Relaxed point defects in Ag2Al2Se3S (C2)

Each is one defect in a periodic cell, named by the atoms that it adds and removes. Nearby atoms may have rearranged, and its site needn't be the most stable one. Unless it was free, the lattice is the bulk crystal's, which may come from another functional.

Sb in place of one S atom (Ag24Al24S11SbSe36, charge -1), relaxed in r2SCAN:
96
Lattice="8.8884 8.9735 -5.1992 8.8884 -8.9735 -5.1992 -6.6697 -5.9823 -10.3484" pbc="T T T"
Sb 9.716 -4.569 -18.157
Al 7.853 -9.065 -17.504
Al 7.759 -3.107 -17.474
Se 6.125 -10.622 -16.964
Se 5.896 -4.562 -16.982
Ag 4.105 -8.987 -16.44
Ag 3.892 -2.97 -16.372
Ag 10.307 -6.168 -16.13
Se 2.303 -10.736 -15.588
Se 8.3 -7.798 -15.526
Se 8.257 -1.761 -15.514
Ag 6.483 -5.963 -14.81
Ag 12.586 -3.004 -14.811
Ag 6.448 -0.011 -14.685
Se 4.47 -7.585 -14.139
Se 4.433 -1.639 -14.114
Se 10.607 -4.573 -14.012
Al 2.793 -12.089 -13.632
Al 2.666 -6.116 -13.594
Al 8.787 -3.076 -13.595
Al 2.695 -0.089 -13.592
S 0.833 -7.293 -12.957
S 6.946 -4.251 -12.972
S 0.829 -1.214 -12.955
S 13.058 -1.247 -13.007
S 6.981 -10.23 -12.908
S 6.998 1.737 -12.94
Al 5.126 -9.036 -12.352
Al -1.004 -6.126 -12.315
Al 11.217 -6.073 -12.278
Al 5.096 -3.103 -12.341
Al 11.217 -0.106 -12.338
Al 5.136 2.886 -12.343
Se 3.389 -10.561 -11.857
Se -2.815 -7.593 -11.793
Se 9.446 -7.602 -11.827
Se 3.325 -4.625 -11.835
Se 9.455 -1.625 -11.806
Se 3.448 1.292 -11.809
Ag 13.502 -3.038 -11.272
Ag 1.29 -9.106 -11.19
Ag 7.44 -6.004 -11.204
Ag 1.334 -2.991 -11.228
Ag 7.427 -0.05 -11.185
Ag -4.816 -5.975 -11.085
Se 5.566 -7.731 -10.406
Se -0.464 -4.817 -10.389
Se 5.55 -1.804 -10.38
Se 11.675 1.195 -10.384
Se 5.551 4.175 -10.369
Se 11.684 -4.798 -10.32
Ag 15.8 -0.215 -9.813
Ag 3.694 -6.015 -9.554
Ag 9.802 2.914 -9.593
Ag -2.221 -2.998 -9.519
Ag 9.813 -3.045 -9.543
Ag 3.708 -0.047 -9.489
Se 1.695 -7.63 -8.933
Se -4.234 -4.576 -8.915
Se 7.781 -4.613 -8.934
Se 13.757 -1.706 -8.937
Se 1.675 -1.633 -8.928
Se 7.758 1.363 -8.914
Al 6.001 -9.048 -8.464
Al -0.058 -6.099 -8.419
Al 6.005 -3.103 -8.426
Al -0.094 -0.114 -8.395
Al 12.085 -0.092 -8.405
Al 5.998 2.886 -8.408
S 10.231 4.73 -7.862
S 10.273 -7.258 -7.776
S 4.16 -4.254 -7.779
S 10.22 -1.237 -7.808
S 4.163 1.737 -7.747
Al 8.417 5.872 -7.167
Al 8.439 -6.075 -7.15
Al 2.323 -3.089 -7.148
Al 8.38 -0.112 -7.136
Se 6.622 -7.57 -6.718
Se 0.56 -4.617 -6.647
Se 6.633 -1.654 -6.628
Se 6.652 4.35 -6.637
Ag -1.473 -3.066 -5.969
Ag 4.638 -0.047 -5.997
Ag 4.647 -5.989 -5.942
Se 2.743 -1.759 -5.206
Se 8.799 1.176 -5.172
Se 8.927 7.15 -5.23
Ag 7.044 -3.13 -4.367
Ag 0.883 -0.019 -4.361
Ag 6.995 2.988 -4.331
Se 4.938 -4.571 -3.705
Se -1.121 -1.616 -3.731
Se 5.011 1.348 -3.72
Al 3.19 -3.048 -3.242
Al 3.244 2.862 -3.18

Ni in place of one Al atom (Ag12Al11NiS6Se18, charge -1, atomic moments summing to 1.8 μB), relaxed in r2SCAN:
48
Lattice="-3.3348 8.9735 -5.1742 3.3348 8.9735 5.1742 5.5535 0 -10.3734" pbc="T T T"
Se 3.315 13.305 -11.911
Se 3.296 7.361 -11.834
Ag 1.249 8.927 -11.095
Se 5.503 10.153 -10.365
Se 5.525 16.156 -10.393
Ag 3.773 5.929 -9.615
Ag 3.694 12.042 -9.643
Se 1.727 10.374 -8.883
Ni 5.847 2.889 -8.503
Al 6.014 8.867 -8.419
Al 6.004 14.868 -8.437
S 4.176 7.699 -7.767
S 4.173 13.699 -7.767
S 4.144 1.682 -7.675
Al 2.33 2.841 -7.103
Al 2.339 8.866 -7.134
Al 2.322 14.845 -7.136
Se 6.673 10.359 -6.66
Se 0.527 7.384 -6.625
Se 0.547 13.339 -6.611
Ag 4.732 5.921 -5.973
Ag 4.696 11.973 -5.95
Ag -1.462 8.997 -5.877
Se 2.794 4.188 -5.164
Se 2.82 10.186 -5.193
Se 2.761 16.127 -5.163
Ag 0.936 5.939 -4.376
Ag 7.051 9.007 -4.342
Ag 0.916 11.878 -4.346
Se 5.024 7.365 -3.725
Se -1.147 10.413 -3.685
Se 5.055 13.353 -3.685
Al 3.25 2.886 -3.211
Al 3.238 8.882 -3.231
Al 3.245 14.842 -3.203
S 1.402 1.735 -2.59
S 1.367 7.762 -2.639
S 1.385 13.712 -2.602
Al -0.439 2.932 -1.973
Al -0.501 8.907 -1.996
Al -0.502 14.835 -1.973
Se 3.816 10.363 -1.447
Ag 1.835 5.995 -0.906
Ag 1.75 11.927 -0.836
Se 0.073 4.235 -0.078
Ag 4.257 8.965 0.793
Se 2.243 7.369 1.422
Se 2.22 13.344 1.402

Ni in place of one Al atom (Ag12Al11NiS6Se18, charge +1, atomic moments summing to 1.7 μB), relaxed in r2SCAN:
48
Lattice="-3.3348 8.9735 -5.1742 3.3348 8.9735 5.1742 5.5535 0 -10.3734" pbc="T T T"
Se 3.284 7.401 -11.853
Se 3.299 13.308 -11.884
Ag 1.252 9.001 -11.174
Se 5.533 10.193 -10.351
Se 5.528 16.155 -10.388
Se 5.556 4.156 -10.342
Ag 3.767 5.989 -9.676
Ag 3.702 12.019 -9.61
Se 1.716 10.36 -8.906
Ni 5.99 2.876 -8.427
Al 6.006 8.87 -8.405
Al 5.999 14.848 -8.431
S 4.199 1.748 -7.79
S 4.177 7.67 -7.766
S 4.147 13.698 -7.769
Al 2.343 2.895 -7.162
Al 2.324 8.848 -7.143
Al 2.299 14.859 -7.124
Se 0.519 7.364 -6.613
Se 6.635 10.338 -6.62
Se 0.476 13.371 -6.617
Ag 4.657 11.973 -5.955
Ag 4.676 5.913 -5.944
Ag -1.476 8.961 -5.901
Se 2.798 4.177 -5.177
Se 2.797 10.179 -5.196
Se 2.779 16.166 -5.177
Ag 0.955 5.941 -4.376
Ag 0.951 11.893 -4.418
Ag 7.037 8.961 -4.322
Se 5.024 7.368 -3.738
Se -1.109 10.41 -3.723
Se 5.072 13.393 -3.737
Al 3.238 2.869 -3.209
Al 3.243 8.896 -3.224
Al 3.238 14.853 -3.223
S 1.385 1.718 -2.573
S 1.379 7.745 -2.612
S 1.388 13.679 -2.615
Al -0.474 2.874 -1.957
Al -0.462 14.844 -1.984
Al -0.461 8.913 -1.949
Se 3.878 10.372 -1.453
Ag 1.729 5.952 -0.836
Ag 1.826 11.944 -0.808
Ag 4.251 8.955 0.794
Se 2.231 7.358 1.415
Se 2.248 13.348 1.453

Ni in place of one Al atom (Ag12Al11NiS6Se18, charge +3, atomic moments summing to 1.7 μB), loosely relaxed in r2SCAN:
48
Lattice="-3.3348 8.9735 -5.1742 3.3348 8.9735 5.1742 5.5535 0 -10.3734" pbc="T T T"
Se 3.295 13.298 -11.877
Se 3.264 7.412 -11.826
Ag 1.205 9.006 -11.18
Se 5.595 4.175 -10.304
Se 5.551 10.205 -10.34
Ag 3.779 5.979 -9.667
Ag 3.716 12.01 -9.61
Se 1.706 10.357 -8.933
Ni 5.998 2.871 -8.419
Al 5.999 8.871 -8.376
Al 6.008 14.85 -8.412
S 4.229 1.752 -7.779
S 4.174 7.656 -7.759
S 4.139 13.683 -7.791
Al 2.332 2.903 -7.171
Al 2.307 8.83 -7.165
Al 2.286 14.857 -7.148
Se 0.496 7.358 -6.62
Se 6.616 10.354 -6.574
Se 0.461 13.372 -6.628
Ag 4.582 11.958 -5.982
Ag 4.683 5.908 -5.942
Ag -1.492 8.981 -5.895
Se 2.789 4.196 -5.196
Se 2.76 10.179 -5.208
Se 2.767 16.158 -5.188
Ag 0.947 5.951 -4.393
Ag 0.943 11.91 -4.439
Ag 7.104 8.975 -4.308
Se 5.057 7.39 -3.76
Se 5.077 13.374 -3.786
Se -1.108 10.415 -3.715
Al 3.223 2.868 -3.227
Al 3.242 8.884 -3.234
Al 3.241 14.842 -3.235
S 1.378 1.702 -2.566
S 1.375 7.729 -2.62
S 1.397 13.643 -2.611
Al -0.441 14.84 -1.991
Al -0.469 2.87 -1.931
Al -0.454 8.899 -1.928
Se 3.875 10.369 -1.461
Ag 1.755 5.985 -0.813
Ag 1.854 11.962 -0.774
Se -0.009 16.149 -0.013
Ag 4.256 8.966 0.777
Se 2.244 7.368 1.423
Se 2.259 13.348 1.473

Ni in place of one Al atom (Ag12Al11NiS6Se18, charge -3), loosely relaxed in r2SCAN:
48
Lattice="-3.3348 8.9735 -5.1742 3.3348 8.9735 5.1742 5.5535 0 -10.3734" pbc="T T T"
Se 3.214 7.443 -11.916
Ag 1.115 8.994 -11.012
Se 5.404 10.047 -10.402
Se 5.467 16.073 -10.418
Se 5.478 4.005 -10.337
Ag 3.877 5.992 -9.785
Ag 3.737 12.196 -9.782
Se 1.784 10.431 -8.857
Se 1.751 4.433 -8.823
Ni 5.804 2.545 -8.53
Al 5.979 8.794 -8.465
Al 5.962 14.854 -8.435
S 4.165 7.614 -7.762
S 4.17 13.648 -7.719
S 4.043 1.643 -7.65
Al 2.358 8.84 -7.161
Al 2.307 14.839 -7.17
Al 2.305 2.817 -7.104
Se 6.558 4.236 -6.923
Se 6.594 10.408 -6.821
Se 0.47 7.434 -6.677
Se 0.496 13.372 -6.633
Ag 4.897 5.888 -5.799
Ag -1.571 9.013 -5.8
Ag 4.652 11.953 -5.822
Se 2.78 4.196 -5.16
Se 2.847 10.084 -5.177
Se 2.731 16.076 -5.157
Ag 7.961 9.568 -4.694
Ag 0.958 6.01 -4.465
Ag 0.985 11.898 -4.438
Se 5.187 7.468 -3.683
Se -1.035 10.433 -3.705
Al 3.234 2.885 -3.218
Al 3.282 8.813 -3.183
Al 3.219 14.81 -3.196
S 1.388 1.722 -2.625
S 1.442 7.64 -2.567
S 1.368 13.679 -2.605
Al -0.454 8.854 -2.112
Al -0.45 2.964 -2.006
Al -0.585 14.733 -1.972
Se 3.688 10.425 -1.454
Ag 1.576 5.839 -0.734
Ag 1.557 11.928 -0.735
Ag 4.264 8.983 0.704
Se 2.269 7.353 1.43
Se 2.234 13.409 1.372

Ni in place of one Al atom (Ag12Al11NiS6Se18, charge -2, atomic moments summing to 1 μB), loosely relaxed in r2SCAN:
48
Lattice="-3.3348 8.9735 -5.1742 3.3348 8.9735 5.1742 5.5535 0 -10.3734" pbc="T T T"
Se 3.34 13.311 -11.857
Se 3.261 7.387 -11.832
Ag 1.199 8.995 -11.131
Se 5.49 10.11 -10.366
Ag 3.78 5.898 -9.667
Ag 3.732 12.039 -9.632
Se 1.732 10.374 -8.879
Ni 5.847 2.873 -8.392
Al 6.008 8.832 -8.428
Al 5.996 14.885 -8.427
S 4.088 1.669 -7.767
S 4.159 7.669 -7.784
S 4.173 13.712 -7.74
Al 2.314 2.786 -7.12
Al 2.343 8.856 -7.139
Al 2.309 14.838 -7.12
Se 6.642 10.353 -6.697
Se 0.521 7.388 -6.629
Se 0.536 13.327 -6.606
Ag 4.764 5.934 -5.964
Ag 4.685 11.974 -5.93
Ag -1.414 9.052 -5.847
Se 2.795 4.159 -5.182
Se 2.827 10.155 -5.184
Se 2.759 16.134 -5.157
Ag 0.951 5.919 -4.399
Ag 7.042 8.982 -4.415
Ag 0.911 11.861 -4.338
Se 5.002 7.35 -3.702
Se -1.143 10.434 -3.662
Se 5.036 13.353 -3.666
Al 3.24 2.878 -3.215
Al 3.216 8.86 -3.206
Al 3.231 14.839 -3.201
S 1.383 1.738 -2.6
S 1.36 7.716 -2.618
S 1.371 13.725 -2.603
Al -0.461 2.947 -1.962
Al -0.506 8.897 -2.027
Al -0.514 14.837 -1.918
Se 3.743 10.376 -1.438
Ag 1.734 5.907 -0.866
Ag 1.67 11.951 -0.804
Se 0.027 4.129 -0.025
Se 0.017 16.191 -0.005
Ag 4.237 8.965 0.779
Se 2.244 7.344 1.431
Se 2.206 13.36 1.398

Ni in place of one Al atom (Ag12Al11NiS6Se18, atomic moments summing to 2.5 μB), relaxed in r2SCAN:
48
Lattice="-3.3348 8.9735 -5.1742 3.3348 8.9735 5.1742 5.5535 0 -10.3734" pbc="T T T"
Se 3.316 13.32 -11.879
Se 3.288 7.391 -11.842
Ag 1.256 8.993 -11.177
Se 5.562 4.158 -10.351
Se 5.526 10.174 -10.364
Se 5.532 16.158 -10.382
Ag 3.76 5.969 -9.651
Ag 3.693 12.018 -9.612
Se 1.708 10.363 -8.907
Ni 5.979 2.872 -8.421
Al 6.008 8.868 -8.415
Al 6.003 14.859 -8.424
S 4.172 1.749 -7.784
S 4.173 7.691 -7.774
S 4.158 13.698 -7.77
Al 2.33 2.885 -7.146
Al 2.329 8.86 -7.148
Al 2.309 14.852 -7.127
Se 0.525 7.376 -6.624
Se 6.642 10.344 -6.64
Se 0.51 13.353 -6.615
Ag 4.69 5.927 -5.97
Ag 4.661 11.97 -5.953
Ag -1.477 8.971 -5.915
Se 2.793 4.182 -5.179
Se 2.801 10.171 -5.193
Se 2.78 16.162 -5.179
Ag 0.943 5.942 -4.381
Ag 0.942 11.894 -4.382
Ag 7.026 8.973 -4.342
Se 5.022 7.358 -3.731
Se -1.112 10.395 -3.715
Se 5.054 13.381 -3.724
Al 3.24 2.883 -3.217
Al 3.236 8.876 -3.226
Al 3.243 14.86 -3.222
S 1.39 1.731 -2.585
S 1.38 7.729 -2.602
S 1.394 13.701 -2.608
Al -0.464 8.899 -1.97
Al -0.465 14.848 -1.972
Al -0.463 2.89 -1.949
Se 3.855 10.368 -1.46
Ag 1.772 5.945 -0.824
Ag 1.801 11.942 -0.813
Ag 4.25 8.96 0.79
Se 2.238 7.362 1.428
Se 2.237 13.348 1.449

Ni in place of one Al atom (Ag12Al11NiS6Se18, charge +2, atomic moments summing to 1 μB), loosely relaxed in r2SCAN:
48
Lattice="-3.3348 8.9735 -5.1742 3.3348 8.9735 5.1742 5.5535 0 -10.3734" pbc="T T T"
Se 3.302 13.286 -11.888
Se 3.26 7.406 -11.849
Ag 1.225 9.013 -11.171
Se 5.528 16.144 -10.396
Se 5.574 4.172 -10.32
Se 5.536 10.196 -10.343
Ag 3.775 5.997 -9.68
Ag 3.694 12.018 -9.605
Se 1.715 10.353 -8.913
Ni 5.979 2.87 -8.432
Al 6.007 8.875 -8.39
Al 6.001 14.841 -8.429
S 4.208 1.748 -7.789
S 4.184 7.663 -7.759
S 4.137 13.69 -7.783
Al 2.334 2.902 -7.161
Al 2.323 8.834 -7.143
Al 2.29 14.858 -7.133
Se 0.506 7.361 -6.613
Se 6.639 10.342 -6.596
Se 0.461 13.377 -6.615
Ag 4.644 11.978 -5.961
Ag 4.686 5.903 -5.947
Ag -1.49 8.97 -5.891
Se 2.804 4.183 -5.181
Se 2.796 10.185 -5.201
Se 2.78 16.161 -5.179
Ag 0.961 5.94 -4.381
Ag 0.961 11.893 -4.432
Ag 7.063 8.954 -4.313
Se 5.085 13.391 -3.751
Se 5.034 7.377 -3.748
Se -1.111 10.423 -3.722
Al 3.236 2.871 -3.211
Al 3.237 8.894 -3.226
Al 3.246 14.843 -3.224
S 1.388 1.713 -2.565
S 1.364 7.747 -2.622
S 1.393 13.663 -2.618
Al -0.452 14.839 -2.006
Al -0.47 2.871 -1.944
Al -0.472 8.912 -1.938
Se 3.877 10.369 -1.45
Ag 1.725 5.975 -0.837
Ag 1.83 11.949 -0.801
Ag 4.26 8.961 0.793
Se 2.239 7.366 1.411
Se 2.257 13.346 1.458

Mn in place of one Al atom (Ag12Al11MnS6Se18, charge +4, atomic moments summing to 2.2 μB), relaxed in r2SCAN:
48
Lattice="-3.3348 8.9735 -5.1742 3.3348 8.9735 5.1742 5.5535 0 -10.3734" pbc="T T T"
Se 3.3 7.401 -11.792
Se 3.335 13.375 -11.81
Ag 1.249 8.959 -11.183
Se 5.55 10.184 -10.333
Ag 3.776 5.957 -9.633
Ag 3.718 11.987 -9.577
Se 1.694 10.364 -8.953
Mn 5.996 2.86 -8.396
Al 6.003 8.856 -8.357
Al 6.024 14.856 -8.396
S 4.123 1.698 -7.754
S 4.157 7.655 -7.771
S 4.154 13.687 -7.789
Al 2.266 2.9 -7.153
Al 2.309 8.856 -7.182
Al 2.299 14.863 -7.14
Se 0.522 7.354 -6.613
Se 6.603 10.381 -6.594
Se 0.487 13.357 -6.638
Ag 4.536 11.959 -5.989
Ag 4.655 5.952 -5.943
Ag -1.484 8.956 -5.95
Se 2.797 4.197 -5.2
Se 2.752 10.184 -5.207
Se 2.759 16.183 -5.186
Ag 0.988 5.944 -4.403
Ag 7.073 8.973 -4.357
Ag 0.956 11.943 -4.431
Se 5.044 7.393 -3.757
Se 5.068 13.362 -3.788
Se -1.037 10.353 -3.745
Al 3.207 2.863 -3.227
Al 3.219 8.872 -3.235
Al 3.253 14.856 -3.244
S 1.364 1.686 -2.57
S 1.379 7.684 -2.611
S 1.41 13.659 -2.609
Al -0.475 2.883 -1.965
Al -0.425 8.877 -1.937
Al -0.399 14.873 -1.948
Se 3.797 10.376 -1.455
Ag 1.831 5.995 -0.79
Ag 1.78 11.958 -0.78
Se 0.04 4.218 -0.007
Se 0.014 16.193 0.021
Ag 4.256 8.971 0.76
Se 2.253 7.36 1.439
Se 2.263 13.355 1.428

Mn in place of one Al atom (Ag12Al11MnS6Se18, charge +2, atomic moments summing to 2.2 μB), relaxed in r2SCAN:
48
Lattice="-3.3348 8.9735 -5.1742 3.3348 8.9735 5.1742 5.5535 0 -10.3734" pbc="T T T"
Se 3.288 7.413 -11.829
Se 3.348 13.352 -11.809
Ag 1.244 8.973 -11.168
Se 5.55 10.179 -10.336
Ag 3.755 5.999 -9.654
Ag 3.71 11.989 -9.559
Se 1.693 10.367 -8.926
Mn 5.99 2.861 -8.408
Al 6.007 8.874 -8.374
Al 6.01 14.851 -8.409
S 4.114 1.712 -7.765
S 4.174 7.669 -7.763
S 4.149 13.7 -7.773
Al 2.273 2.911 -7.156
Al 2.317 8.854 -7.167
Al 2.291 14.86 -7.147
Se 0.521 7.354 -6.634
Se 6.65 10.359 -6.609
Se 0.485 13.358 -6.634
Ag 4.665 5.921 -5.963
Ag 4.624 11.965 -5.974
Ag -1.475 8.957 -5.933
Se 2.788 4.192 -5.195
Se 2.785 10.179 -5.21
Se 2.755 16.17 -5.194
Ag 0.958 5.949 -4.396
Ag 0.963 11.911 -4.441
Ag 7.041 8.943 -4.336
Se 5.015 7.377 -3.755
Se 5.059 13.387 -3.758
Se -1.043 10.353 -3.732
Al 3.214 2.873 -3.229
Al 3.221 8.891 -3.232
Al 3.234 14.849 -3.247
S 1.375 1.701 -2.576
S 1.386 7.704 -2.608
S 1.393 13.665 -2.62
Al -0.466 2.886 -1.967
Al -0.409 14.865 -1.957
Al -0.422 8.885 -1.926
Se 3.836 10.369 -1.451
Ag 1.802 5.978 -0.803
Ag 1.815 11.957 -0.794
Se 0.015 4.217 -0.011
Se 0.009 16.183 0.011
Ag 4.242 8.956 0.782
Se 2.239 7.352 1.446
Se 2.249 13.354 1.439

Mn in place of one Al atom (Ag12Al11MnS6Se18, atomic moments summing to 3.8 μB), relaxed in r2SCAN:
48
Lattice="-3.3348 8.9735 -5.1742 3.3348 8.9735 5.1742 5.5535 0 -10.3734" pbc="T T T"
Se 3.305 7.362 -11.837
Se 3.294 13.412 -11.799
Ag 1.268 8.915 -11.105
Se 5.51 10.165 -10.378
Se 5.543 16.184 -10.374
Ag 3.733 5.957 -9.616
Ag 3.705 12.012 -9.597
Se 1.717 10.367 -8.894
Mn 5.974 2.866 -8.437
Al 6.009 8.88 -8.422
Al 6.008 14.856 -8.435
S 4.17 7.707 -7.779
S 4.168 13.705 -7.763
S 4.111 1.679 -7.683
Al 2.297 2.87 -7.099
Al 2.329 8.865 -7.14
Al 2.317 14.851 -7.129
Se 6.659 10.363 -6.654
Se 0.55 7.348 -6.631
Se 0.533 13.343 -6.614
Ag -1.462 8.925 -5.998
Ag 4.665 11.965 -5.964
Ag 4.63 5.99 -5.931
Se 2.782 4.197 -5.161
Se 2.807 10.18 -5.192
Se 2.77 16.135 -5.163
Ag 0.919 5.946 -4.367
Ag 7.043 9.003 -4.353
Ag 0.936 11.897 -4.358
Se -1.057 10.288 -3.773
Se 5.039 7.387 -3.713
Se 5.049 13.344 -3.709
Al 3.248 2.885 -3.217
Al 3.247 8.895 -3.225
Al 3.241 14.833 -3.215
S 1.396 1.734 -2.602
S 1.406 7.728 -2.619
S 1.362 13.718 -2.608
Al -0.453 2.909 -2.001
Al -0.45 8.864 -1.974
Al -0.485 14.887 -1.959
Se 3.814 10.369 -1.437
Ag 1.84 5.984 -0.859
Ag 1.757 11.938 -0.853
Se 0.019 4.239 -0.087
Ag 4.268 8.954 0.788
Se 2.238 7.381 1.421
Se 2.221 13.339 1.39

Mn in place of one Al atom (Ag12Al11MnS6Se18, charge -2, atomic moments summing to 4 μB), loosely relaxed in r2SCAN:
48
Lattice="-3.3348 8.9735 -5.1742 3.3348 8.9735 5.1742 5.5535 0 -10.3734" pbc="T T T"
Se 3.328 7.357 -11.808
Se 3.387 13.409 -11.679
Ag 1.271 8.941 -11.245
Se 5.532 10.154 -10.378
Ag 3.701 5.906 -9.543
Ag 3.719 11.931 -9.48
Se 1.678 10.328 -8.926
Mn 5.95 2.963 -8.382
Al 6.021 8.874 -8.43
Al 6.017 14.901 -8.432
S 4.034 1.712 -7.766
S 4.168 7.723 -7.795
S 4.185 13.75 -7.754
Al 2.26 2.856 -7.114
Al 2.335 8.875 -7.142
Al 2.318 14.856 -7.121
Se 6.685 10.339 -6.66
Se 0.566 7.353 -6.62
Se 0.584 13.294 -6.606
Ag 4.654 5.954 -6.038
Ag -1.387 9.021 -5.988
Ag 4.682 11.945 -6.033
Se 2.781 4.193 -5.186
Se 2.825 10.179 -5.197
Se 2.771 16.177 -5.18
Ag 0.916 5.912 -4.342
Ag 7.012 8.924 -4.347
Ag 0.952 11.885 -4.286
Se 4.985 7.329 -3.73
Se -1.062 10.327 -3.718
Se 4.979 13.326 -3.723
Al 3.246 2.891 -3.237
Al 3.234 8.874 -3.234
Al 3.236 14.876 -3.23
S 1.385 1.761 -2.622
S 1.403 7.713 -2.611
S 1.374 13.768 -2.609
Al -0.462 2.945 -1.991
Al -0.449 8.871 -1.991
Al -0.465 14.907 -1.892
Se 3.79 10.341 -1.43
Ag 1.872 5.928 -0.902
Ag 1.746 11.942 -0.897
Se -0.006 4.266 -0.111
Se 0.057 16.25 0.013
Ag 4.229 8.929 0.831
Se 2.217 7.333 1.437
Se 2.184 13.335 1.374

Mn in place of one Al atom (Ag12Al11MnS6Se18, charge -1, atomic moments summing to 4.5 μB), loosely relaxed in r2SCAN:
48
Lattice="-3.3348 8.9735 -5.1742 3.3348 8.9735 5.1742 5.5535 0 -10.3734" pbc="T T T"
Se 3.299 7.378 -11.83
Se 3.344 13.42 -11.754
Ag 1.262 8.959 -11.14
Se 5.509 10.135 -10.385
Ag 3.714 5.945 -9.6
Ag 3.722 11.99 -9.576
Se 1.712 10.367 -8.896
Mn 5.971 2.862 -8.407
Al 6.014 8.864 -8.434
Al 6.013 14.885 -8.427
S 4.169 7.706 -7.789
S 4.183 13.722 -7.754
S 4.026 1.661 -7.741
Al 2.261 2.838 -7.113
Al 2.341 8.871 -7.142
Al 2.322 14.85 -7.129
Se 6.651 10.367 -6.688
Se 0.553 7.369 -6.632
Se 0.561 13.324 -6.613
Ag 4.648 5.973 -5.97
Ag -1.427 8.997 -5.976
Ag 4.667 11.967 -5.966
Se 2.778 4.177 -5.182
Se 2.828 10.158 -5.188
Se 2.771 16.15 -5.171
Ag 0.935 5.941 -4.382
Ag 7.023 8.974 -4.423
Ag 0.975 11.923 -4.337
Se 5.019 7.357 -3.715
Se -0.989 10.307 -3.737
Se 5.016 13.345 -3.702
Al 3.245 2.891 -3.224
Al 3.236 8.861 -3.219
Al 3.24 14.859 -3.216
S 1.386 1.753 -2.614
S 1.419 7.677 -2.59
S 1.375 13.75 -2.597
Al -0.466 2.938 -2.003
Al -0.436 8.844 -1.999
Al -0.473 14.895 -1.913
Se 3.76 10.363 -1.436
Ag 1.844 5.926 -0.81
Ag 1.716 11.948 -0.847
Se -0.028 4.23 -0.101
Se 0.03 16.219 0.011
Ag 4.261 8.96 0.785
Se 2.251 7.368 1.444
Se 2.209 13.357 1.377

Mn in place of one Al atom (Ag12Al11MnS6Se18, charge +1, atomic moments summing to 3 μB), loosely relaxed in r2SCAN:
48
Lattice="-3.3348 8.9735 -5.1742 3.3348 8.9735 5.1742 5.5535 0 -10.3734" pbc="T T T"
Se 3.29 7.372 -11.837
Se 3.322 13.358 -11.836
Ag 1.25 8.93 -11.116
Se 5.525 10.177 -10.355
Se 5.537 16.161 -10.38
Ag 3.745 5.98 -9.629
Ag 3.695 11.995 -9.585
Se 1.705 10.354 -8.903
Mn 5.948 2.872 -8.445
Al 6.006 8.881 -8.397
Al 6.01 14.843 -8.43
S 4.177 7.686 -7.761
S 4.155 13.694 -7.784
S 4.124 1.689 -7.698
Al 2.282 2.882 -7.124
Al 2.323 8.848 -7.141
Al 2.309 14.853 -7.139
Se 0.524 7.353 -6.625
Se 6.647 10.362 -6.621
Se 0.505 13.362 -6.631
Ag -1.481 8.954 -5.952
Ag 4.638 11.971 -5.969
Ag 4.648 5.937 -5.937
Se 2.787 4.187 -5.177
Se 2.797 10.182 -5.202
Se 2.763 16.136 -5.173
Ag 0.948 5.949 -4.378
Ag 0.963 11.915 -4.412
Ag 7.058 8.977 -4.336
Se 5.038 7.385 -3.734
Se -1.066 10.352 -3.733
Se 5.064 13.359 -3.73
Al 3.238 2.879 -3.218
Al 3.239 8.895 -3.234
Al 3.244 14.836 -3.224
S 1.39 1.729 -2.577
S 1.384 7.742 -2.631
S 1.384 13.686 -2.609
Al -0.469 2.894 -1.986
Al -0.446 14.878 -1.993
Al -0.456 8.874 -1.938
Se 3.829 10.358 -1.442
Ag 1.825 6.01 -0.855
Ag 1.8 11.944 -0.819
Se 0.031 4.241 -0.057
Ag 4.274 8.966 0.793
Se 2.242 7.388 1.42
Se 2.244 13.347 1.416

Mn in place of one Al atom (Ag12Al11MnS6Se18, charge +3, atomic moments summing to 1.5 μB), loosely relaxed in r2SCAN:
48
Lattice="-3.3348 8.9735 -5.1742 3.3348 8.9735 5.1742 5.5535 0 -10.3734" pbc="T T T"
Se 3.298 7.405 -11.813
Se 3.329 13.352 -11.834
Ag 1.254 8.977 -11.166
Se 5.558 16.188 -10.364
Se 5.55 10.192 -10.34
Ag 3.755 5.968 -9.65
Ag 3.715 11.995 -9.589
Se 1.693 10.371 -8.931
Mn 6.009 2.856 -8.413
Al 5.985 8.865 -8.373
Al 6.023 14.851 -8.409
S 4.149 1.722 -7.755
S 4.152 7.654 -7.767
S 4.151 13.689 -7.789
Al 2.295 8.844 -7.177
Al 2.283 2.916 -7.149
Al 2.294 14.861 -7.146
Se 0.506 7.346 -6.619
Se 6.605 10.37 -6.604
Se 0.481 13.358 -6.631
Ag 4.544 11.955 -5.986
Ag 4.666 5.935 -5.942
Ag -1.485 8.96 -5.944
Se 2.793 4.207 -5.193
Se 2.762 10.17 -5.202
Se 2.764 16.176 -5.194
Ag 0.964 5.948 -4.391
Ag 0.954 11.926 -4.429
Ag 7.077 8.984 -4.343
Se 5.059 7.391 -3.757
Se 5.06 13.365 -3.784
Se -1.046 10.358 -3.736
Al 3.204 2.868 -3.228
Al 3.242 8.876 -3.222
Al 3.242 14.855 -3.249
S 1.355 1.696 -2.576
S 1.392 7.701 -2.609
S 1.402 13.66 -2.61
Al -0.483 2.885 -1.959
Al -0.411 14.861 -1.955
Al -0.417 8.886 -1.932
Se 3.847 10.372 -1.453
Ag 1.817 5.986 -0.791
Ag 1.833 11.955 -0.783
Se 0.03 4.205 0.005
Ag 4.246 8.952 0.776
Se 2.237 7.358 1.443
Se 2.257 13.352 1.44
